Relaxed structures: Fd-3m ZnAl2O4(110) on F-43m CdTe(110)

2 cells of ZnAl2O4(110) on 3 of CdTe(110), with [001] along [1-1-2]; the film is strained by −0.8% and −0.8% in the plane and +0.6% along its normal. The learned potential PET-MAD placed the film on the substrate, for up to three pairs of terminations. DFT then relaxed up to 6 Å on each side of the interface, with the rest of the substrate held and the rest of the film rigid, and the same atoms of each slab alone.

The interface (56 Al, 30 Cd, 112 O, 30 Te and 28 Zn atoms), relaxed in r2SCAN+rVV10:
256
Lattice="4.6152 6.5269 0 -9.2304 6.5269 0 0 0 57.6" pbc="T T F"
Te -4.618 5.041 7.266
Te -0.002 5.041 7.266
Te -4.618 11.568 7.266
Cd -2.311 3.733 8.072
Cd 2.304 3.733 8.072
Cd -2.311 10.26 8.072
Cd -4.616 6.459 9.686
Cd -0.001 6.459 9.686
Cd -4.616 12.986 9.686
Te -6.926 8.105 9.814
Te -2.31 8.105 9.814
Te 2.305 8.106 9.814
Cd -2.308 3.264 12.077
Cd 2.308 3.264 12.077
Te -4.615 4.895 12.077
Te 0 4.895 12.077
Cd -2.308 9.79 12.077
Te -4.615 11.422 12.077
Cd 0 0 14.384
Te -2.308 1.632 14.384
Cd -4.615 6.527 14.384
Cd 0 6.527 14.384
Te -6.923 8.159 14.384
Te -2.308 8.159 14.384
Cd -2.308 3.264 16.692
Cd 2.308 3.264 16.692
Te -4.615 4.895 16.692
Te 0 4.895 16.692
Cd -2.308 9.79 16.692
Te -4.615 11.422 16.692
Cd 0 0 19
Te -2.308 1.632 19
Cd -4.615 6.527 19
Cd 0 6.527 19
Te -6.923 8.159 19
Te -2.308 8.159 19
Cd -2.308 3.264 21.307
Cd 2.308 3.263 21.307
Te -4.615 4.895 21.307
Te 0 4.895 21.307
Cd -2.308 9.79 21.307
Te -4.615 11.422 21.307
Cd 0 0 23.615
Te -2.308 1.632 23.615
Cd -4.615 6.527 23.615
Cd 0 6.527 23.615
Te -6.923 8.159 23.615
Te -2.308 8.159 23.615
Cd -2.227 3.517 25.717
Te -4.503 11.192 25.834
Te 0.109 4.977 25.975
Cd -6.949 9.73 26.007
Cd -2.014 9.66 25.995
Te -4.591 5.129 26.056
Cd -0.169 0.418 27.358
Te 1.996 8.076 27.582
Cd -4.587 7.196 28.079
Te -2.042 8.256 28.409
Cd -1.069 5.671 28.466
Te -7.313 8.299 28.602
O -1.455 4.051 29.813
Al -2.293 2.479 30.067
O -5.078 6.345 30.062
O -3.237 10.754 30.208
Al -6.685 5.605 30.313
O 1.259 7.414 30.295
O -1.234 1.633 31.347
Zn 0.695 1.647 31.346
Zn -0.493 4.833 31.326
Zn -3.987 4.999 31.333
Zn -5.08 8.059 31.31
O -3.417 3.102 31.415
O 1.41 4.932 31.491
O -7.864 6.361 31.461
Al 2.221 6.516 31.533
O -1.053 6.661 31.514
O -5.635 9.9 31.465
Al -4.46 11.241 31.517
Al 0.119 8.001 31.575
O -3.218 8.206 31.557
Al -2.371 9.733 31.616
O -5.89 4.681 31.662
O 3.547 5.669 32.493
O -1.109 8.848 32.644
Al 2.391 4.007 32.706
Al -2.23 7.268 32.763
O 1.365 7.474 32.836
O -3.344 10.715 32.846
Al -2.203 2.481 32.878
O 1.303 2.495 32.967
O -1.12 3.971 33.007
Al -6.827 5.68 32.975
O -3.32 5.756 32.99
O -5.741 7.208 33.011
Zn 4.099 6.481 34.249
O -1.107 1.794 34.278
O -3.175 3.259 34.297
Al 0.109 3.258 34.271
O 1.343 4.689 34.268
Al -2.207 4.888 34.28
O -5.731 5.047 34.344
O -7.808 6.519 34.316
Al -4.506 6.513 34.285
O -1.26 6.51 34.294
Zn 0.648 6.467 34.345
O -3.286 7.942 34.3
Al -6.82 8.151 34.273
Zn -0.488 9.748 34.274
O -5.886 9.787 34.266
Zn -3.986 9.707 34.373
O 1.319 2.526 35.551
O -1.119 3.971 35.55
O -3.297 5.79 35.551
O -5.734 7.235 35.55
Al -2.208 2.433 35.718
Al 2.407 4.065 35.719
Al -6.823 5.697 35.718
Al -2.208 7.328 35.719
O 3.496 5.603 35.886
O 1.318 7.421 35.886
O -1.119 8.867 35.886
O -3.297 10.685 35.886
O -1.236 1.617 37.151
Zn 0.691 1.633 37.152
O -3.298 3.071 37.152
O -5.851 4.881 37.151
Zn -3.925 4.896 37.152
Zn -0.493 4.866 37.152
O 1.435 4.879 37.152
O -7.913 6.334 37.152
Al 2.407 6.512 37.151
O -1.116 6.692 37.151
Zn -5.108 8.129 37.152
O -3.181 8.142 37.152
Al 0.1 8.145 37.152
Al -2.209 9.775 37.151
O -5.731 9.955 37.151
Al -4.515 11.408 37.152
O 3.497 5.603 38.417
O 1.319 7.421 38.418
O -1.119 8.867 38.417
O -3.297 10.685 38.418
Al -2.208 2.433 38.585
Al 2.408 4.065 38.585
Al -6.823 5.696 38.585
Al -2.208 7.329 38.585
O 1.318 2.526 38.753
O -1.119 3.972 38.752
O -3.297 5.79 38.753
O -5.734 7.235 38.752
O -1.116 1.797 40.018
O -3.181 3.247 40.019
Al 0.1 3.25 40.019
O 1.317 4.703 40.019
Al -2.208 4.88 40.018
O -5.731 5.06 40.018
O -7.796 6.511 40.019
Al -4.515 6.513 40.019
O -1.236 6.512 40.018
Zn 0.691 6.528 40.019
Zn 4.122 6.497 40.019
O -3.298 7.966 40.019
Al -6.824 8.144 40.018
O -5.851 9.776 40.018
Zn -3.925 9.792 40.019
Zn -0.493 9.761 40.019
O 1.319 2.526 41.285
O -1.119 3.971 41.284
O -3.297 5.79 41.285
O -5.734 7.235 41.284
Al -2.208 2.433 41.452
Al 2.407 4.065 41.452
Al -6.823 5.697 41.452
Al -2.208 7.328 41.452
O 3.496 5.603 41.619
O 1.318 7.421 41.619
O -1.119 8.867 41.619
O -3.297 10.685 41.619
O -1.236 1.617 42.885
Zn 0.691 1.633 42.886
O -3.298 3.071 42.886
O -5.851 4.881 42.885
Zn -3.925 4.896 42.886
Zn -0.493 4.866 42.885
O 1.435 4.879 42.885
O -7.913 6.334 42.886
Al 2.407 6.512 42.885
O -1.116 6.692 42.885
Zn -5.108 8.129 42.885
O -3.181 8.142 42.885
Al 0.1 8.145 42.885
Al -2.209 9.775 42.885
O -5.731 9.955 42.885
Al -4.515 11.408 42.885
O 3.497 5.603 44.151
O 1.319 7.421 44.151
O -1.119 8.867 44.151
O -3.297 10.685 44.151
Al -2.208 2.433 44.319
Al 2.408 4.065 44.318
Al -6.823 5.696 44.319
Al -2.208 7.329 44.318
O 1.318 2.526 44.486
O -1.119 3.972 44.486
O -3.297 5.79 44.486
O -5.734 7.235 44.486
O -1.103 1.78 45.725
O -3.193 3.257 45.725
O -5.718 5.043 45.725
O -7.808 6.521 45.725
Zn 0.636 6.455 45.687
Zn -3.979 9.719 45.687
Al 0.105 3.28 45.76
O 1.341 4.693 45.754
Al -2.181 4.895 45.759
Al -4.51 6.544 45.76
O -1.26 6.53 45.753
Zn 4.101 6.462 45.767
O -3.274 7.957 45.754
Al -6.797 8.159 45.759
Zn -0.514 9.726 45.767
O -5.875 9.794 45.753
O 1.316 2.519 47.029
O -1.131 3.954 47.038
O -3.299 5.783 47.029
O -5.747 7.218 47.038
Al -2.198 2.448 47.08
Al -6.814 5.712 47.08
O 1.338 7.449 47.207
O -3.277 10.713 47.207
Al 2.381 4.025 47.332
Al -2.234 7.288 47.332
O 3.511 5.627 47.482
O -1.104 8.89 47.482
Zn 0.627 1.549 48.44
Zn -3.988 4.813 48.44
Al 2.223 6.484 48.487
Al 0.135 7.962 48.489
Al -2.392 9.748 48.487
Al -4.48 11.226 48.489
O -1.241 1.519 48.554
O -3.389 3.041 48.557
O -5.856 4.783 48.554
O 1.375 4.943 48.553
O -8.004 6.304 48.557
O -1.033 6.646 48.555
O -3.24 8.207 48.553
O -5.648 9.91 48.555
Zn -0.514 4.828 49.017
Zn -5.129 8.091 49.017
Al -2.212 2.422 49.791
Al -6.827 5.686 49.791
O 1.355 7.471 49.835
O -3.261 10.735 49.835
O -1.293 3.714 50.341
O -5.909 6.978 50.341

The strained slab of Fd-3m ZnAl2O4(110) alone (56 Al, 112 O and 28 Zn atoms), relaxed in r2SCAN+rVV10:
196
Lattice="4.6152 6.5269 0 -9.2304 6.5269 0 0 0 34.56" pbc="T T F"
O -1.296 3.718 6.967
O -5.912 6.981 6.967
Al -2.215 2.422 7.503
Al -6.83 5.686 7.503
O 1.355 7.471 7.456
O -3.261 10.734 7.456
Zn -0.517 4.823 8.294
Zn -5.133 8.086 8.294
O -1.243 1.522 8.745
O -3.387 3.039 8.745
O -5.858 4.786 8.745
O 1.373 4.942 8.746
O -8.003 6.303 8.745
O -1.036 6.645 8.746
O -3.242 8.205 8.746
O -5.651 9.908 8.746
Al 2.22 6.482 8.804
Al 0.134 7.957 8.803
Al -2.395 9.745 8.803
Al -4.482 11.221 8.803
Zn 0.628 1.548 8.856
Zn -3.987 4.811 8.856
O 3.511 5.625 9.816
O -1.104 8.888 9.816
Al 2.38 4.025 9.966
Al -2.236 7.288 9.966
O 1.337 7.446 10.083
O -3.278 10.71 10.083
Al -2.198 2.447 10.208
Al -6.814 5.71 10.208
O 1.315 2.519 10.271
O -1.13 3.958 10.255
O -3.301 5.782 10.271
O -5.745 7.221 10.255
Al 0.106 3.281 11.539
O 1.341 4.693 11.543
Al -2.18 4.897 11.539
Al -4.509 6.544 11.539
O -1.26 6.532 11.543
Zn 4.104 6.465 11.527
O -3.274 7.957 11.543
Al -6.795 8.16 11.539
Zn -0.511 9.728 11.527
O -5.875 9.796 11.543
O -1.104 1.783 11.568
O -3.189 3.257 11.569
O -5.72 5.046 11.568
O -7.804 6.521 11.569
Zn 0.639 6.459 11.611
Zn -3.976 9.723 11.611
O 1.32 2.529 12.813
O -1.117 3.974 12.812
O -3.295 5.792 12.813
O -5.732 7.238 12.812
Al -2.206 2.436 12.98
Al 2.409 4.068 12.98
Al -6.821 5.7 12.98
Al -2.206 7.331 12.98
O 3.498 5.606 13.147
O 1.32 7.424 13.148
O -1.117 8.87 13.147
O -3.296 10.688 13.148
O -1.234 1.62 14.413
Zn 0.692 1.636 14.414
O -3.296 3.074 14.414
O -5.849 4.883 14.413
Zn -3.923 4.899 14.414
Zn -0.491 4.868 14.414
O 1.436 4.882 14.414
O -7.911 6.337 14.414
Al 2.408 6.515 14.413
O -1.114 6.695 14.413
Zn -5.106 8.132 14.414
O -3.179 8.145 14.414
Al 0.102 8.148 14.414
Al -2.207 9.778 14.413
O -5.73 9.958 14.413
Al -4.514 11.411 14.414
O 3.498 5.606 15.679
O 1.32 7.424 15.68
O -1.117 8.869 15.679
O -3.295 10.688 15.68
Al -2.206 2.436 15.847
Al 2.409 4.068 15.847
Al -6.821 5.699 15.847
Al -2.206 7.331 15.847
O 1.32 2.529 16.014
O -1.117 3.975 16.014
O -3.296 5.792 16.014
O -5.733 7.238 16.014
O -1.114 1.799 17.28
O -3.179 3.25 17.28
Al 0.102 3.252 17.28
O 1.319 4.705 17.281
Al -2.207 4.883 17.28
O -5.729 5.063 17.28
O -7.794 6.513 17.28
Al -4.513 6.516 17.28
O -1.234 6.515 17.28
Zn 0.692 6.531 17.28
Zn 4.124 6.5 17.28
O -3.296 7.969 17.281
Al -6.822 8.146 17.28
O -5.849 9.779 17.28
Zn -3.923 9.794 17.28
Zn -0.491 9.764 17.28
O 1.32 2.529 18.546
O -1.117 3.974 18.546
O -3.295 5.792 18.546
O -5.732 7.238 18.546
Al -2.206 2.436 18.713
Al 2.409 4.068 18.714
Al -6.821 5.7 18.713
Al -2.206 7.331 18.714
O 3.498 5.606 18.881
O 1.32 7.424 18.881
O -1.117 8.87 18.881
O -3.296 10.688 18.881
O -1.234 1.62 20.147
Zn 0.692 1.636 20.147
O -3.296 3.074 20.147
O -5.849 4.883 20.147
Zn -3.923 4.899 20.147
Zn -0.491 4.868 20.147
O 1.436 4.882 20.147
O -7.911 6.337 20.147
Al 2.408 6.515 20.147
O -1.114 6.695 20.147
Zn -5.106 8.132 20.147
O -3.179 8.145 20.147
Al 0.102 8.148 20.147
Al -2.207 9.778 20.147
O -5.73 9.958 20.147
Al -4.514 11.411 20.147
O 3.498 5.606 21.413
O 1.32 7.424 21.413
O -1.117 8.869 21.413
O -3.295 10.688 21.413
Al -2.206 2.436 21.581
Al 2.409 4.068 21.58
Al -6.821 5.699 21.581
Al -2.206 7.331 21.58
O 1.32 2.529 21.748
O -1.117 3.975 21.748
O -3.296 5.792 21.748
O -5.733 7.238 21.748
Zn 0.638 6.458 22.948
Zn -3.977 9.722 22.948
O -1.101 1.783 22.987
O -3.191 3.26 22.987
Al 0.107 3.283 23.022
O 1.343 4.696 23.016
Al -2.18 4.898 23.021
O -5.717 5.046 22.987
O -7.806 6.524 22.987
Al -4.508 6.547 23.022
O -1.258 6.533 23.015
Zn 4.103 6.465 23.029
O -3.272 7.959 23.016
Al -6.795 8.162 23.021
Zn -0.512 9.728 23.029
O -5.873 9.797 23.015
Al -2.197 2.451 24.342
O 1.318 2.522 24.29
O -1.13 3.957 24.3
Al -6.812 5.714 24.342
O -3.297 5.786 24.29
O -5.745 7.221 24.3
O 1.34 7.452 24.469
O -3.275 10.715 24.469
Al 2.382 4.027 24.593
Al -2.233 7.291 24.593
O 3.513 5.63 24.743
O -1.102 8.893 24.743
Zn 0.629 1.552 25.702
Zn -3.986 4.816 25.702
Al 2.225 6.487 25.749
Al -2.39 9.751 25.749
O -1.24 1.522 25.816
O -3.387 3.044 25.819
O -5.855 4.786 25.816
O 1.377 4.946 25.814
O -8.002 6.307 25.819
O -1.031 6.649 25.817
Al 0.137 7.965 25.75
O -3.239 8.21 25.814
O -5.647 9.912 25.817
Al -4.478 11.228 25.75
Zn -0.512 4.83 26.279
Zn -5.128 8.094 26.279
Al -2.21 2.425 27.053
Al -6.825 5.689 27.053
O 1.356 7.474 27.097
O -3.259 10.737 27.097
O -1.292 3.717 27.603
O -5.907 6.981 27.603
